Relaxed point defects in LaFTe (P63/mmc)

Each is one defect in a periodic cell, named by the atoms that it adds and removes. Nearby atoms may have rearranged, and its site needn't be the most stable one. Unless it was free, the lattice is the bulk crystal's, which may come from another functional.

One interstitial H atom (F16HLa16Te16, charge +1), loosely relaxed in r2SCAN:
49
Lattice="10.7761 -3.733 0 2.1552 11.1989 0 6.4657 3.733 9.0756" pbc="T T T"
La 10.745 -1.236 2.194
F 2.138 1.26 2.234
F 6.457 1.316 2.212
F 10.77 1.251 2.22
La 12.921 2.51 2.195
F 4.313 4.983 2.249
F 8.561 4.98 2.222
F 12.927 4.983 2.208
La 10.758 6.214 2.215
F 6.465 8.74 2.235
F 10.731 8.713 2.196
La 4.303 9.976 2.196
La 8.613 9.99 2.221
La 4.262 2.5 2.309
La 8.639 2.49 2.268
La 6.43 6.28 2.356
Te 8.613 0.009 4.494
Te 12.907 0.029 4.485
Te 6.466 3.74 4.524
Te 10.766 3.744 4.489
Te 4.298 7.48 4.499
Te 8.623 7.476 4.505
Te 12.911 7.478 4.459
Te 6.473 11.198 4.486
La 15.11 8.719 6.636
La 12.931 4.944 6.672
F 15.054 6.24 6.738
La 10.745 8.731 6.721
F 17.23 9.967 6.748
La 15.099 1.25 6.762
La 10.757 1.269 6.77
F 8.62 2.502 6.784
F 12.931 2.47 6.761
La 8.63 4.991 6.795
F 6.465 6.239 6.777
F 10.822 6.249 6.778
La 6.454 8.719 6.792
F 12.923 9.932 6.761
F 8.608 9.967 6.769
La 8.618 12.448 6.792
Te 6.446 3.743 9.035
Te 10.813 3.805 9.034
Te 15.048 3.752 9.026
Te 8.638 7.476 9.041
Te 12.925 7.496 9.038
Te 17.195 7.48 9.02
H 13.816 9.017 9.026
Te 15.027 11.15 9.027
Te 10.794 11.196 9.041

One interstitial H atom (F16HLa16Te16, charge -1), loosely relaxed in r2SCAN:
49
Lattice="10.7761 -3.733 0 2.1552 11.1989 0 6.4657 3.733 9.0756" pbc="T T T"
Te 4.292 -0.013 0.007
Te 8.633 -0.014 0.005
Te 2.14 3.72 0.005
Te 6.484 3.737 0.029
Te 10.812 3.744 0.005
Te 4.298 7.489 0.009
Te 8.644 7.485 0.004
La 10.772 -1.427 2.254
F 6.475 1.24 2.266
F 10.769 1.246 2.264
F 2.171 1.253 2.266
La 12.915 2.436 2.265
La 4.348 2.506 2.262
La 8.658 2.509 2.26
F 4.314 4.982 2.265
F 8.656 4.995 2.264
F 12.933 4.96 2.27
La 6.504 6.239 2.265
La 10.929 6.308 2.263
H 12.933 7.448 2.267
F 6.464 8.7 2.267
F 10.761 8.717 2.259
La 4.152 10.045 2.273
La 8.567 9.962 2.265
Te 12.917 -0.014 4.525
Te 6.485 3.739 4.5
Te 10.806 3.74 4.525
Te 4.305 7.484 4.525
Te 8.65 7.488 4.526
Te 6.447 11.187 4.523
Te 10.791 11.174 4.523
Te 12.936 7.47 4.814
La 15.09 1.24 6.746
F 8.665 2.463 6.747
La 8.624 4.978 6.748
La 8.628 12.447 6.731
La 10.79 1.249 6.806
F 12.933 2.485 6.802
F 10.752 6.203 6.848
F 6.474 6.271 6.752
La 6.48 8.715 6.806
F 17.217 9.938 6.756
F 8.622 9.953 6.803
La 12.931 4.975 6.861
F 15.135 6.198 6.853
La 10.785 8.711 6.88
La 15.092 8.706 6.859
F 12.935 10 6.859
Te 6.473 3.729 8.793

One interstitial H atom (F16HLa16Te16, atomic moments summing to 0.6 μB), loosely relaxed in r2SCAN:
49
Lattice="10.7761 -3.733 0 2.1552 11.1989 0 6.4657 3.733 9.0756" pbc="T T T"
La 10.767 -1.233 2.215
F 2.14 1.25 2.224
F 6.45 1.255 2.239
F 10.763 1.255 2.227
La 8.611 2.48 2.23
La 12.933 2.492 2.223
F 4.298 4.981 2.224
F 8.611 4.973 2.188
F 12.922 4.982 2.223
La 6.491 6.207 2.152
La 10.776 6.235 2.234
F 6.459 8.721 2.214
F 10.764 8.721 2.23
La 4.308 9.958 2.216
La 8.609 9.968 2.234
La 4.283 2.492 2.251
Te 8.611 0.007 4.5
Te 12.907 0.006 4.499
Te 6.464 3.742 4.5
Te 10.76 3.743 4.486
Te 4.314 7.475 4.479
Te 8.601 7.464 4.489
Te 12.925 7.48 4.489
Te 6.442 11.206 4.505
La 15.08 1.257 6.748
F 12.919 2.501 6.746
La 12.925 4.978 6.742
La 10.743 8.708 6.745
La 10.761 1.265 6.765
F 8.614 2.498 6.763
La 8.601 4.987 6.775
F 6.451 6.233 6.765
F 10.768 6.226 6.754
F 15.07 6.231 6.769
La 6.446 8.72 6.77
La 15.036 8.742 6.834
F 8.603 9.965 6.76
F 12.903 9.961 6.799
F 17.23 9.963 6.767
La 8.602 12.456 6.765
Te 6.456 3.737 9.035
Te 10.762 3.743 9.03
Te 15.076 3.744 9.033
Te 12.841 7.344 9.034
Te 8.604 7.476 9.031
Te 17.226 7.478 9.038
H 13.953 9.26 9.029
Te 10.763 11.201 9.025
Te 15.149 11.324 9.025
